Relaxed crystal structures

InAl2F9 (P-3c1), relaxed in r2SCAN:
{"group": "P-3c1", "cell": {"a": 4.955, "c": 13.341}, "sites": [["In", "2b", 0, 0, 0], ["Al", "4d", "1/3", "2/3", 0.1742], ["F", "6f", 0.5986, 0, 0.25], ["F", "12g", 0.0596, 0.357, 0.0941]]}
